Relaxed structures: amorphous Si90Ti10 oxynitride with 34% N

A learned potential made each cell by melting and quenching, and set its density. DFT then relaxed only the atoms.

A cell of the glass (N18O35Si28Ti3), relaxed in r2SCAN:
84
Lattice="10.3053 0 0 0 10.3053 0 0 0 10.3053" pbc="T T T"
O 3.503 7.121 0.128
Si 9.594 0.109 0.226
N 3.186 4.402 0.238
O 6.408 0.985 0.304
N 9.354 1.83 0.415
Si 5.877 2.52 0.479
Ti 6.42 9.51 0.563
O 3.179 9.675 0.553
N 8.386 9.28 0.678
O 2.084 1.724 0.986
Ti 8.433 7.482 0.967
O 0.622 9.876 0.977
Si 3.531 5.847 1.163
O 4.502 2.34 1.315
Si 3.043 2.998 1.324
Si 2.073 0.15 1.422
N 6.915 3.395 1.514
O 4.892 5.349 1.907
Ti 8.79 2.657 2.035
O 9.29 4.495 2.077
O 6.049 8.758 2.171
O 2.536 6.192 2.37
Si 6.2 4.584 2.485
O 7.12 5.967 2.572
O 2.642 3.453 2.841
O 2.352 10.113 3.002
N 9.224 7.173 3.055
N 0.205 2.296 3.284
Si 9.643 5.394 3.332
O 8.255 1.414 3.368
O 4.013 8.042 3.677
Si 5.518 8.769 3.748
Si 1.351 3.349 3.868
Si 2.088 6.188 3.931
Si 7.692 6.666 3.912
O 9.867 9.772 3.918
N 0.824 5.042 3.978
Si 9.675 1.099 4.133
O 6.099 4.094 4.059
Si 2.721 8.952 4.106
N 1.423 7.765 4.188
Si 10.076 8.226 4.241
N 5.311 10.232 4.385
N 6.685 7.75 4.686
N 8.577 5.387 4.767
O 3.02 5.563 5.146
N 1.791 3.095 5.545
Si 5.967 3.408 5.533
O 2.799 9.392 5.643
O 10.108 1.23 5.725
Si 5.875 0.394 5.835
O 6.472 1.909 5.753
N 9.197 7.779 5.801
O 4.418 3.489 5.946
Si 3.007 4.203 6.098
Si 9.433 6.088 6.058
Si 7.482 8.242 6.177
O 7.163 9.787 6.427
Si 1.036 1.892 6.567
O 6.726 4.191 6.756
O 4.718 0.303 7.027
Si 3.214 10.018 7.067
O 2.117 0.891 7.233
N 10.197 5.499 7.415
O 7.059 7.33 7.497
N 2.753 4.426 7.835
N 0.398 2.682 7.968
Si 1.025 4.251 8.198
Si 6.992 3.721 8.304
O 3.036 8.919 8.291
O 8.035 2.495 8.42
O 5.088 5.82 8.702
Si 6.612 6.453 8.834
O 9.676 0.298 8.879
N 7.77 5.152 8.928
Si 9.468 1.945 8.957
Si 4.133 4.45 9.042
Si 9.423 5.594 9.037
N 5.524 3.33 9.218
O 0.308 4.631 9.637
O 5.269 8.935 9.564
Si 3.7 8.615 9.757
O 9.536 6.93 9.957
O 6.884 7.193 10.284

A cell of the glass (N18O35Si28Ti3), relaxed in r2SCAN:
84
Lattice="10.3053 0 0 0 10.3053 0 0 0 10.3053" pbc="T T T"
O 0.427 1.701 0.032
N 2.678 7.577 0.194
Si 0.278 0.113 0.284
O 5.243 5.829 0.711
Si 8.275 8.678 0.658
O 6.617 8.707 0.915
O 9.139 10.026 0.926
Si 6.249 2.458 1.124
N 7.808 3.008 1.079
O 4.159 9.654 1.133
O 0.205 3.964 1.203
Si 2.776 8.825 1.247
O 1.524 9.927 1.19
O 6.184 0.917 1.649
O 2.847 4.868 1.654
O 8.752 7.601 1.789
Si 4.503 4.991 1.882
Si 5.626 9.719 1.871
Si 8.895 3.542 2.137
N 5.14 3.414 2.174
Si 1.356 4.817 2.276
O 8.725 5.098 2.688
N 0.733 6.394 2.717
Si 9.31 6.596 2.904
O 2.69 8.419 2.89
O 4.767 5.974 3.185
N 5.663 9.218 3.427
N 9.162 2.594 3.581
O 1.406 3.985 3.7
Si 1.783 7.341 3.739
Si 5.006 2.849 3.8
N 4.205 1.321 4.032
Ti 2.702 0.243 4.358
O 6.513 2.673 4.382
N 8.939 7.196 4.523
O 9.268 10.087 4.491
Si 5.253 10.228 4.619
O 1.118 1.149 4.715
Si 9.771 1.352 4.672
O 4.266 4.003 4.717
Si 4.197 5.635 4.65
N 2.558 6.152 4.736
O 0.989 8.453 4.668
Si 8.01 3.084 4.81
Si 1.531 4.793 5.15
Si 9.706 8.647 5.132
O 7.905 4.647 5.229
O 0.083 5.262 5.62
N 3.844 9.663 5.581
O 6.422 0.336 5.68
Si 8.885 5.869 5.672
O 4.973 6.264 5.949
N 8.857 2.12 5.985
O 2.108 3.993 6.441
N 9.682 8.72 6.87
O 6.95 8.645 7.229
Si 6.58 10.225 7.238
N 8.417 6.238 7.262
Si 3.751 9.714 7.274
Si 4.631 6.535 7.492
O 2.14 9.895 7.534
Si 8.245 2.202 7.605
N 6.716 3.077 7.711
Si 8.342 7.893 7.782
Si 0.78 8.983 7.847
N 5.038 0.46 7.924
O 3.977 8.074 7.875
O 7.803 0.678 8.031
O 3.891 3.006 8.01
Si 2.704 4.107 7.959
O 1.323 7.476 8.103
N 3.319 5.706 8.23
Si 5.29 2.247 8.396
Ti 7.777 4.674 8.351
O 5.953 6.326 8.401
N 9.201 3.278 8.634
Si 2.635 7.118 8.974
O 1.549 3.815 9.104
O 0.247 9.697 9.166
N 8.191 7.948 9.462
Si 0.196 3.183 9.764
O 5.46 2.409 9.985
O 7.706 5.358 9.993
Ti 6.561 6.724 10.098

A cell of the glass (N18O35Si28Ti3), relaxed in r2SCAN:
84
Lattice="10.3053 0 0 0 10.3053 0 0 0 10.3053" pbc="T T T"
N 1.755 10.079 0.009
Si 3.379 9.644 0.204
Si 0.362 3.905 0.385
O 9.028 3.982 0.608
N 7.327 7.941 0.567
N 1.145 2.398 0.677
N 6.379 2.822 0.713
Si 7.45 4.151 0.802
Si 5.813 8.582 1.064
N 4.37 4.958 1.287
O 10.023 9.694 1.369
N 1.173 4.997 1.458
N 2.885 8.732 1.532
O 5.905 10.188 1.537
Si 1.377 9.68 1.749
Ti 8.848 8.482 1.847
Si 6.191 1.502 1.894
O 7.105 5.227 1.995
O 9.916 7.051 1.98
Si 2.795 4.935 2.086
N 5.21 7.391 2.292
Si 1.617 2.298 2.424
Si 5.564 5.676 2.375
N 2.075 0.722 2.712
Si 0.794 6.217 2.706
Si 3.568 7.832 2.773
O 7.501 1.357 2.851
O 5.054 2.02 2.935
N 2.858 3.457 2.954
N 2.555 6.421 2.951
O 0.29 2.762 3.311
O 1.102 8.96 3.389
O 8.248 9.2 3.402
Si 4.365 3.233 3.759
N 5.265 4.774 3.841
O 3.655 8.945 3.985
Si 2.303 9.9 4.031
Si 7.911 0.344 4.069
N 0.194 5.913 4.297
O 9.074 1.212 4.797
Si 9.957 2.578 4.794
O 7.486 5.958 5.12
O 9.055 3.876 5.241
O 6.815 10.238 5.224
O 4.289 2.783 5.345
Si 5.892 5.532 5.273
Si 9.081 5.516 5.292
O 2.392 0.337 5.466
O 4.836 6.754 5.549
O 2.082 7.726 5.64
Si 1.091 6.398 5.704
O 0.808 2.394 5.937
Si 3.408 6.975 6.324
Si 1.448 1.031 6.582
O 6.563 2.063 6.56
Si 5.288 3.024 6.6
O 5.779 4.558 6.585
N 2.388 5.545 6.56
N 9.901 6.361 6.621
Si 6.614 0.45 6.757
O 0.218 10.293 6.768
O 7.933 0.129 7.63
O 3.847 7.8 7.644
N 5.186 10.211 7.651
Si 9.484 10.176 7.989
N 2.283 1.268 8.094
O 4.636 2.615 8.067
Si 9.888 7.065 8.199
O 6.408 7.538 8.323
Si 4.014 1.094 8.385
Ti 1.94 5.252 8.398
Si 5.1 8.562 8.361
O 9.547 8.626 8.428
O 1.079 6.813 8.797
O 9.995 0.998 9.06
O 0.662 4.144 9.088
O 3.556 4.803 9.13
O 8.714 6.342 9.065
Si 7.274 6.862 9.548
Si 1.227 1.197 9.634
O 6.645 5.212 9.867
O 4.071 0.843 9.994
Ti 4.961 4.157 10.041
N 4.724 8.658 10.004

A cell of the glass (N18O35Si28Ti3), relaxed in r2SCAN:
84
Lattice="10.3053 0 0 0 10.3053 0 0 0 10.3053" pbc="T T T"
O 7.713 1.284 0.156
O 10.148 0.647 0.292
Si 0.498 2.174 0.418
N 3.415 0.821 0.603
O 5.939 3.231 0.719
Si 10.121 9.389 0.659
O 7.729 6.195 0.763
N 1.665 6.846 1.068
Si 4.503 9.778 1.054
N 8.527 8.911 1.251
Ti 7.241 0.106 1.436
O 1.079 9.412 1.818
N 1.251 2.285 1.933
Si 7.944 7.356 1.918
N 3.982 8.234 1.86
Si 2.912 1.816 1.978
Si 5.336 3.843 2.115
Si 2.242 7.949 2.105
N 5.506 0.146 2.246
O 5.074 5.46 2.209
O 3.911 3.068 2.29
Si 4.912 6.977 2.885
N 6.552 7.599 3.023
N 2.965 0.651 3.218
O 7.771 0.835 3.22
O 6.445 3.417 3.249
O 9.205 3.013 3.284
O 8.886 7.108 3.259
Si 0.33 2.442 3.423
Si 1.459 10.068 3.372
Si 4.614 0.324 3.725
N 1.966 8.475 3.78
N 0.154 0.687 4.023
Si 6.928 2.098 4.056
Si 7.748 7.688 4.345
O 1.423 3.122 4.443
N 3.938 6.692 4.419
O 5.479 1.454 4.497
Si 8.806 0.45 4.555
O 4.56 9.264 4.577
Si 3.282 8.273 4.853
N 8.39 9.159 5.087
N 7.934 1.797 5.458
O 7.302 6.741 5.619
O 2.961 1.269 5.706
Si 2.316 2.782 5.732
O 3.416 4.026 5.842
Si 3.339 5.682 5.779
O 1.735 5.947 5.979
O 8.077 4.328 6.342
N 2.776 8.68 6.441
Ti 2.038 0.126 6.833
Si 8.174 5.913 6.751
N 9.613 6.866 6.767
Si 7.97 2.788 6.869
Ti 9.092 8.761 6.905
O 1.332 2.372 6.998
O 0.159 9.859 6.965
O 4.015 6.403 7.108
Si 0.677 5.949 7.216
O 0.193 4.444 7.577
Si 3.721 7.936 7.676
O 5.112 8.793 7.72
O 9.231 2.104 7.798
O 7.696 9.151 8.2
O 2.953 0.395 8.323
Si 0.458 3.026 8.333
O 7.751 5.993 8.313
N 7.022 2.827 8.404
O 1.308 6.365 8.62
Si 6.242 8.867 8.856
O 4.337 2.636 8.976
O 3.055 8.025 9.165
Si 3.136 1.599 9.398
Si 8.349 2.299 9.365
Si 5.699 3.392 9.402
O 5.686 5.014 9.395
N 1.661 2.449 9.487
Si 6.866 6.096 9.65
O 6.111 7.492 9.67
O 0.421 8.541 9.732
Si 1.649 7.382 9.813
N 9.676 3.164 9.91
O 5.729 9.812 10.155

A cell of the glass (N18O33Si27Ti3), relaxed in r2SCAN:
81
Lattice="10.1793 0 0 0 10.1793 0 0 0 10.1793" pbc="T T T"
Si 3.914 5.658 0.184
Si 0.288 8.834 0.152
Ti 4.185 1.021 0.288
O 0.472 4.53 0.259
O 3.193 7.118 0.453
O 0.057 7.258 0.512
N 7.908 2.648 0.692
N 8.412 5.182 0.673
Si 6.859 5.946 0.741
N 7.226 7.687 0.694
O 2.5 1.16 1.057
O 0.083 2.258 1.249
O 5.623 1.328 1.428
Si 9.367 3.702 1.361
O 4.159 4.758 1.514
N 0.521 9.554 1.775
Si 1.103 1.178 1.868
Si 7.05 1.901 1.933
N 6.282 6.136 2.425
Si 7.022 7.724 2.39
O 7.757 0.719 2.89
Si 4.79 5.362 2.893
O 6.929 3.089 3.087
O 8.627 7.555 3.051
Si 0.035 8.469 3.091
N 9.709 4.164 3.152
O 6.242 8.894 3.176
O 1.352 1.88 3.332
O 3.674 6.449 3.357
N 0.814 6.975 3.598
Si 6.779 0.038 4.024
Si 0.868 3.315 3.985
O 4.872 4.135 3.986
O 1.95 4.563 4.031
Si 2.27 6.152 4.126
Ti 9.354 5.99 4.17
Si 5.91 2.923 4.332
O 9.857 9.435 4.35
O 5.696 1.27 4.386
N 7.367 9.502 5.534
O 0.856 2.861 5.571
O 2.709 6.475 5.667
Si 9.075 8.991 5.733
O 6.344 3.234 5.923
N 9.38 7.32 5.908
O 4.884 8.145 5.859
N 8.55 4.99 6.19
O 3.481 2.643 6.37
Si 3.414 7.691 6.474
O 2.223 8.797 6.484
Si 6.023 9.09 6.641
Si 1.911 2.455 6.752
Si 7.118 4.42 6.84
O 5.173 0.234 6.964
O 5.989 5.598 7.13
N 9.766 9.831 7.075
Si 9.299 6.189 7.17
O 1.829 0.956 7.342
Ti 4.933 1.99 7.338
Si 1.298 9.643 7.505
O 1.488 3.301 8.043
N 3.86 7.334 8.09
N 6.515 8.204 8.079
Si 5.508 6.725 8.235
O 7.321 3.632 8.28
N 0.31 5.709 8.344
Si 8.931 0.427 8.363
O 7.345 0.998 8.451
O 8.48 6.79 8.714
O 9.468 1.928 8.755
N 4.487 2.1 9.025
Si 1.383 4.546 8.982
N 1.556 8.942 9.112
Si 7.925 2.419 9.185
Si 7.728 8.207 9.334
O 2.901 4.876 9.393
Si 3.176 8.25 9.439
N 8.97 9.385 9.578
N 5.536 5.898 9.767
Si 9.633 5.95 9.888
O 4.154 9.459 9.868

A cell of the glass (N16O32Si25Ti3), relaxed in r2SCAN:
76
Lattice="9.96 0 0 0 9.96 0 0 0 9.96" pbc="T T T"
N 9.129 3.816 0.024
Si 1.079 9.879 0.251
O 0.825 1.509 0.369
N 9.568 9.031 0.369
O 6.863 9.579 0.405
Si 3.281 3.706 0.509
N 1.582 3.993 0.467
N 5.557 7.319 0.613
Si 8.876 7.557 0.939
N 3.9 2.23 1.218
Si 0.106 4.703 1.179
O 9.921 6.347 1.172
Si 4.203 6.414 1.159
Ti 3.852 0.319 1.274
N 4.402 4.713 1.338
O 6.886 2.977 1.368
O 2.196 9.571 1.399
Si 6.291 8.559 1.59
Ti 5.273 3.194 2.166
N 7.793 8.038 2.305
N 4.992 9.272 2.543
O 9.609 4.352 2.722
N 3.684 6.883 2.762
O 2.714 4.215 3.588
Si 4.002 8.346 3.69
O 9.886 9.015 3.835
O 5.668 2.819 3.942
Si 3.582 5.596 3.91
Si 8.522 8.101 3.897
O 8.858 6.554 4.095
Si 9.144 4.988 4.176
O 5.155 5.253 4.23
O 2.607 9.066 4.221
O 7.704 4.352 4.669
O 0.989 2.349 4.88
Si 1.777 3.752 4.866
Si 6.106 4.085 4.863
Si 1.129 9.014 4.963
O 4.84 7.944 5.077
N 0.552 4.899 5.201
O 2.796 6.214 5.178
O 7.714 8.575 5.25
O 0.835 7.672 5.799
O 2.915 3.548 6.039
O 0.898 0.225 6.086
Si 1.369 6.171 6.08
Si 0.423 1.765 6.321
O 8.789 1.995 6.394
O 5.704 3.988 6.437
O 6.35 0.426 6.607
Si 4.648 7.693 6.696
Si 7.143 8.959 6.721
O 3.617 8.855 7.129
O 4.138 6.309 7.36
Ti 7.437 1.582 7.538
Si 2.759 2.918 7.514
N 6.177 7.798 7.517
O 3.504 1.48 7.605
N 1.493 5.796 7.676
N 1.084 2.582 7.792
O 8.229 9.425 7.887
Si 5.514 4.125 8.052
Si 3.269 9.956 8.229
Si 2.942 5.8 8.374
N 6.532 2.928 8.618
N 3.694 4.009 8.614
O 6.103 5.429 8.781
O 1.771 9.651 8.755
Si 6.406 6.979 9.078
N 8.374 1.477 9.27
Si 0.543 2.861 9.458
Si 8.259 9.806 9.534
O 4.24 9.86 9.536
O 7.947 7.151 9.596
Si 7.67 2.899 9.908
O 3.143 6.483 9.852
